Relaxed structures from a DFT study of these cases:
- Mo(C6H6)2 adsorbed on a full inhibitor layer of butanethiol (bound by BuSH → C4H9S* + ½ H2; 5.9 per nm²) on bare Mo(110)
- the reaction Mo(C6H6)2 → C12H11Mo* + H* (by C-H scission) at a full inhibitor layer of butanethiol (bound by BuSH → C4H9S* + ½ H2; 5.9 per nm²) on bare Mo(110)
- the reaction [C4H9S]* + Mo(C6H6)2 → [C4H9S]Mo(C6H6)* + C6H6 at a full inhibitor layer of butanethiol (bound by BuSH → C4H9S* + ½ H2; 5.9 per nm²) on bare Mo(110)
- Mo(C6H6)2 adsorbed on a full inhibitor layer of butanethiol (bound by BuSH → C4H9S* + ½ H2; 5.9 per nm²), less one molecule per cell, on bare Mo(110)
- the reaction Mo(C6H6)2 → C12H11Mo* + H* (by C-H scission) at a full inhibitor layer of butanethiol (bound by BuSH → C4H9S* + ½ H2; 5.9 per nm²), less one molecule per cell, on bare Mo(110)
- the reaction [C4H9S]* + Mo(C6H6)2 → [C4H9S]Mo(C6H6)* + C6H6 at a full inhibitor layer of butanethiol (bound by BuSH → C4H9S* + ½ H2; 5.9 per nm²), less one molecule per cell, on bare Mo(110)

They can include metastable forms and reference structures, such as a clean host or a free molecule. Learned potentials proposed many of the starting structures, and made any amorphous part.

A slab (C32H72Mo88S8), relaxed in r2SCAN+rVV10 with the first 44 atoms held:
200
Lattice="12.9631 0 0 -6.1003 11.8623 0 0 0 27.5" pbc="T T F"
Mo 6.482 0 6
Mo 9.15 0.539 6
Mo 11.819 1.078 6
Mo 1.525 1.618 6
Mo 4.194 2.157 6
Mo 6.863 2.696 6
Mo 9.532 3.235 6
Mo -0.762 3.774 6
Mo 1.906 4.314 6
Mo 4.575 4.853 6
Mo 7.244 5.392 6
Mo -3.05 5.931 6
Mo -0.381 6.47 6
Mo 2.288 7.01 6
Mo 4.957 7.549 6
Mo 7.625 8.088 6
Mo -2.669 8.627 6
Mo 0 9.166 6
Mo 2.669 9.706 6
Mo 5.338 10.245 6
Mo -4.957 10.784 6
Mo -2.288 11.323 6
Mo 0 0 8.223
Mo 2.669 0.539 8.223
Mo 5.338 1.078 8.223
Mo 8.007 1.618 8.223
Mo 10.676 2.157 8.223
Mo 0.381 2.696 8.223
Mo 3.05 3.235 8.223
Mo 5.719 3.774 8.223
Mo 8.388 4.314 8.223
Mo -1.906 4.853 8.223
Mo 0.763 5.392 8.223
Mo 3.431 5.931 8.223
Mo 6.1 6.47 8.223
Mo 8.769 7.01 8.223
Mo -1.525 7.549 8.223
Mo 1.144 8.088 8.223
Mo 3.813 8.627 8.223
Mo 6.482 9.166 8.223
Mo -3.813 9.706 8.223
Mo -1.144 10.245 8.223
Mo 1.525 10.784 8.223
Mo 4.194 11.323 8.223
Mo 9.161 0.528 10.436
Mo 11.811 1.101 10.43
Mo 1.547 1.616 10.448
Mo -0.757 3.755 10.439
Mo 4.555 4.855 10.444
Mo 2.302 7.012 10.443
Mo 7.608 8.107 10.413
Mo 2.654 9.715 10.435
Mo 5.35 10.246 10.437
Mo -4.957 10.784 10.45
Mo -2.281 11.334 10.439
Mo 6.501 0.007 10.467
Mo 4.197 2.163 10.473
Mo 6.867 2.711 10.462
Mo 9.51 3.229 10.516
Mo 1.902 4.317 10.452
Mo 7.248 5.397 10.461
Mo 9.916 5.923 10.458
Mo -0.372 6.471 10.472
Mo 4.955 7.544 10.454
Mo -2.649 8.625 10.455
Mo -0.009 9.153 10.474
Mo 8.743 7.052 12.546
Mo 0.011 0 12.596
Mo 2.678 0.535 12.605
Mo 5.306 1.048 12.646
Mo 10.704 2.148 12.649
Mo 0.392 2.693 12.631
Mo 5.74 3.802 12.568
Mo -1.824 4.854 12.59
Mo 0.803 5.409 12.584
Mo 3.413 5.893 12.635
Mo 6.093 6.504 12.598
Mo 1.143 8.072 12.634
Mo 3.819 8.631 12.591
Mo 6.473 9.159 12.62
Mo -3.809 9.733 12.598
Mo -1.137 10.246 12.638
Mo 1.529 10.79 12.613
Mo 4.212 11.333 12.582
Mo 3.045 3.244 12.688
Mo -1.55 7.522 12.726
Mo 7.991 1.623 12.753
Mo 8.445 4.394 12.773
S 7.145 3.163 14.417
S 9.786 5.926 14.361
S 7.6 10.421 14.398
S 8.891 0.031 14.46
S 3.817 1.659 14.512
S 4.437 7.232 14.458
S -0.328 8.834 14.466
S -0.997 3.001 14.614
H 11.954 0.79 15.587
H -2.831 11.441 15.557
H 2.453 7.542 15.697
H 2.294 9.964 15.769
C 3.127 0.612 15.889
H 2.056 0.822 15.923
H 2.987 5.067 15.873
C 11.737 1.778 15.997
H -0.95 7.128 16.022
C 3.427 7.16 16.022
H 5.878 10.467 16.014
C 2.189 11.028 15.998
H 6.947 1.561 16.139
H 6.796 8.111 16.081
C -1.019 8.218 16.085
H -2.071 8.515 16.064
C 6.944 10.248 16.121
H 1.122 11.254 16.084
H 10.672 1.812 16.244
C 7.313 2.589 16.165
H 8.24 5.742 16.151
C 9.307 5.976 16.156
H 8.389 2.569 16.352
H -3.536 7.018 16.452
C 3.291 5.789 16.642
H 9.967 4.016 16.75
H 3.884 7.876 16.713
H -5.549 11.047 16.7
C 7.159 8.895 16.756
H -1.788 5.262 16.939
H 8.231 8.72 16.901
H 0.684 2.015 16.951
H 5.492 3.366 16.983
H 4.257 5.448 17.031
H 4.888 0.746 17.106
C 10.105 5.058 17.056
H 4.041 11.24 17.059
C 3.802 0.856 17.222
C -0.377 2.124 17.206
C 6.564 3.393 17.203
H 6.864 4.446 17.17
H 0.765 8.528 17.237
C 2.975 11.425 17.23
H 1.276 6.063 17.32
C -0.305 8.747 17.309
H 8.976 0.64 17.407
H -0.399 9.839 17.355
H -0.516 3.18 17.461
H 3.623 1.885 17.557
H 1.954 3.682 17.835
C 2.251 5.82 17.761
H -2.575 10.713 17.946
H 6.032 6.686 18.007
H 5.387 9.121 17.953
C 6.43 8.81 18.097
H 12.41 0.206 18.179
H 2.632 9.594 18.306
C -2.795 11.735 18.279
C 12.249 1.262 18.421
H -3.887 11.801 18.351
C 2.159 4.507 18.52
C 9.697 5.243 18.516
H 2.486 6.636 18.457
H -0.808 7.03 18.495
C 2.515 10.671 18.473
H 11.179 1.351 18.634
H 6.55 1.758 18.6
C 6.838 2.816 18.591
H 8.635 5.002 18.627
C -0.868 8.121 18.584
H 1.442 10.839 18.616
C 6.467 7.413 18.699
H -1.935 8.362 18.661
H 7.919 2.834 18.778
H -3.165 6.3 18.782
H 6.865 9.533 18.797
H 7.493 7.101 18.903
H 3.097 4.289 19.036
H 10.43 3.334 19.238
H 1.364 4.524 19.269
H -1.38 4.655 19.402
H 1.162 1.593 19.465
C 10.523 4.397 19.473
C 3.927 0.122 19.646
H 5.017 0.054 19.598
H 5.029 3.502 19.557
H 5.908 7.361 19.636
H 4.341 10.899 19.623
C 0.088 1.632 19.662
C 6.11 3.557 19.702
H 6.388 4.614 19.718
C 3.269 11.084 19.729
H 0.914 8.306 19.804
C -0.147 8.567 19.849
H 9.238 0.289 19.931
H 3.678 1.122 20.012
H -0.145 2.646 19.992
H -0.216 9.648 19.983
H -2.521 11.261 20.387
H -0.126 0.954 20.492
H 10.212 4.54 20.509
H 2.917 10.533 20.604
H 6.337 3.134 20.682
H -0.572 8.093 20.735
